Relaxed surfaces of MgBeC (P63/mmc)

Miller indices refer to the conventional cell with roughly a = 3.1 Å, c = 6.7 Å. A slab's termination, or an adsorbate's site, needn't be the most stable one. Unless it was free, the lattice is the bulk crystal's, which may come from another functional.

A (0001) slab (8 Be, 8 C and 8 Mg atoms), relaxed in r2SCAN:
24
Lattice="3.1601 0 0 0 5.4734 0 0 0 27.5049" pbc="T T F"
Mg 0 5.412 7.469
C 1.58 0.932 8.605
Be 0 1.999 8.563
Be 1.58 4.415 8.832
C 0 3.699 9.039
Mg 0 0.036 10.425
Mg 1.58 2.698 10.436
Be 1.58 0.9 12.106
C 0 1.817 12.067
Be 0 3.66 12.07
C 1.58 4.569 12.145
Mg 1.58 2.757 13.746
Mg 0 5.453 13.759
C 1.58 0.92 15.438
Be 0 1.836 15.399
C 0 3.641 15.36
Be 1.58 4.55 15.435
Mg 0 0.039 17.069
Mg 1.58 2.7 17.08
C 1.58 4.511 18.466
Be 0 3.795 18.673
Be 1.58 0.737 18.942
C 0 1.805 18.9
Mg 1.58 2.799 20.036

A (0001) slab (4 Be, 4 C and 4 Mg atoms), relaxed in r2SCAN with the first 6 atoms held:
12
Lattice="3.1601 0 0 -1.58 2.7367 0 0 0 25.8568" pbc="T T F"
Mg 0 0 10.456
Be 1.58 0.912 12.104
C 0 1.824 12.104
Mg 0 0 13.752
C 1.58 0.912 15.401
Be 0 1.824 15.401
Mg 0 0 7.096
C 1.58 0.912 8.697
Be 0 1.824 8.741
Mg 0 0 17.198
C 0 1.824 18.592
Be 1.58 0.912 19.012

A (10-11) slab (20 Be, 20 C and 20 Mg atoms), relaxed in r2SCAN:
60
Lattice="6.3201 0 0 1.58 7.1379 0 0 0 26.9578" pbc="T T F"
Mg 0.013 0.028 7.475
Be 6.111 4.976 7.539
Be 3.037 4.81 7.631
Mg 3.334 2.337 7.907
C 4.612 4.375 7.957
C 1.421 4.991 8.058
Mg 6.295 2.745 8.374
C 4.807 1.001 8.786
C 1.561 1.105 8.761
Be 3.177 0.671 9.446
Be 6.338 0.774 9.643
Be 1.591 4.129 9.776
Be 4.647 4.057 9.758
Mg 3.153 6.092 9.816
Mg 6.36 6.06 9.808
C 6.299 3.844 10.642
C 3.128 3.935 10.735
Mg 1.635 1.988 10.937
Mg 4.702 1.947 10.968
C 3.165 0.04 11.196
C 6.329 0.069 11.271
Be 3.172 6.883 12.088
Be 6.318 6.869 12.083
Mg 1.581 4.995 12.176
Mg 4.735 4.989 12.158
Be 3.148 3.185 12.411
Be 6.316 3.157 12.372
C 1.567 2.8 13.197
C 4.739 2.816 13.204
Mg 6.322 0.94 13.469
Mg 3.158 0.952 13.489
C 3.173 6.23 13.76
C 6.321 6.214 13.754
Be 1.592 5.845 14.547
Be 4.745 5.873 14.586
Mg 3.159 4.035 14.782
Mg 6.325 4.041 14.8
Be 1.569 2.146 14.87
Be 4.742 2.16 14.875
C 3.152 1.823 15.687
C 6.315 1.852 15.761
Mg 3.105 7.041 16.021
Mg 6.359 7.083 15.99
C 1.612 5.095 16.223
C 4.762 5.186 16.315
Mg 1.587 2.938 17.141
Mg 4.701 2.97 17.15
Be 3.149 4.9 17.182
Be 6.413 4.972 17.2
Be 3.143 1.118 17.315
Be 6.303 1.22 17.512
C 1.599 0.786 18.197
C 4.673 0.89 18.172
Mg 4.765 6.284 18.583
C 3.319 4.039 18.9
C 6.449 4.655 19
Mg 7.726 6.693 19.051
Be 1.703 4.219 19.326
Be 4.949 4.053 19.419
Mg 3.147 1.864 19.483

A (10-12) slab (10 Be, 10 C and 10 Mg atoms), relaxed in r2SCAN:
30
Lattice="3.1601 0 0 0 8.5685 0 0 0 23.4442" pbc="T T F"
Mg 0 1.648 6.498
C 1.58 0.385 7.25
Be 0 4.361 7.371
Mg 1.58 6.669 7.654
C 1.58 4.464 7.754
Be 0 8.434 7.839
Be 1.58 3.157 9.069
C 0 7.333 9.293
Mg 1.58 0.794 9.525
Mg 0 5.017 9.761
C 0 2.68 9.898
Be 1.58 6.853 10.035
Be 0 1.497 11.257
C 1.58 5.75 11.471
Mg 1.58 3.324 11.722
Mg 0 7.608 11.722
C 1.58 0.898 11.973
Be 0 5.151 12.187
Be 1.58 8.363 13.409
C 0 3.968 13.546
Mg 0 1.631 13.683
Mg 1.58 5.854 13.919
C 0 7.884 14.151
Be 1.58 3.491 14.375
Be 0 6.782 15.605
C 1.58 2.184 15.69
Mg 1.58 8.547 15.791
Be 0 2.287 16.073
C 1.58 6.263 16.194
Mg 0 5 16.946

A (10-13) slab (24 Be, 24 C and 24 Mg atoms), relaxed in r2SCAN:
72
Lattice="3.1601 0 0 0 21.0586 0 0 0 24.6008" pbc="T T F"
Mg 0 1.891 7.038
Be 0 4.25 7.275
Be 1.58 14.338 7.445
C 1.58 3.774 7.598
C 0 14.503 7.944
Mg 1.58 6.384 8.137
Mg 0 16.685 8.176
C 1.58 8.741 8.387
C 0 19.109 8.385
Mg 1.58 20.729 8.503
Be 0 8.101 8.554
Mg 0 10.398 8.646
Be 1.58 18.456 8.666
Be 0 12.913 8.812
Be 1.58 2.244 8.932
C 0 1.654 9.425
C 1.58 12.225 9.534
C 0 6.344 9.748
Mg 0 4.027 9.792
Mg 1.58 14.611 9.81
C 1.58 17.015 9.939
Be 1.58 5.763 10.402
Mg 1.58 8.35 10.546
Be 0 16.356 10.521
Be 0 0.215 10.588
Be 1.58 10.777 10.622
Mg 0 18.835 10.594
C 0 10.09 11.294
C 1.58 20.647 11.3
Mg 0 12.471 11.407
Mg 1.58 1.924 11.513
C 1.58 4.384 11.586
C 0 15.001 11.708
Be 0 3.682 12.188
Be 1.58 14.227 12.224
Mg 0 6.189 12.252
Mg 1.58 16.723 12.349
Be 0 8.685 12.377
Be 1.58 19.23 12.413
C 1.58 7.911 12.893
C 0 18.528 13.015
Mg 0 20.988 13.087
Mg 1.58 10.441 13.193
C 0 2.265 13.3
C 1.58 12.822 13.306
Be 1.58 1.639 14.013
Mg 1.58 4.077 14.007
Be 0 12.135 13.979
Be 1.58 6.556 14.08
Mg 0 14.562 14.055
Be 0 17.149 14.198
C 0 5.897 14.661
Mg 0 8.301 14.791
Mg 1.58 18.885 14.808
C 1.58 16.568 14.853
C 0 10.687 15.067
C 1.58 0.2 15.176
Be 0 20.668 15.669
Be 1.58 9.999 15.789
Be 0 4.456 15.934
Mg 1.58 12.514 15.955
Be 1.58 14.811 16.047
Mg 0 2.183 16.097
C 1.58 3.803 16.215
C 0 14.171 16.214
Mg 1.58 6.227 16.425
Mg 0 16.528 16.464
C 1.58 8.409 16.657
C 0 19.138 17.003
Be 0 8.574 17.156
Be 1.58 18.662 17.325
Mg 1.58 21.021 17.563
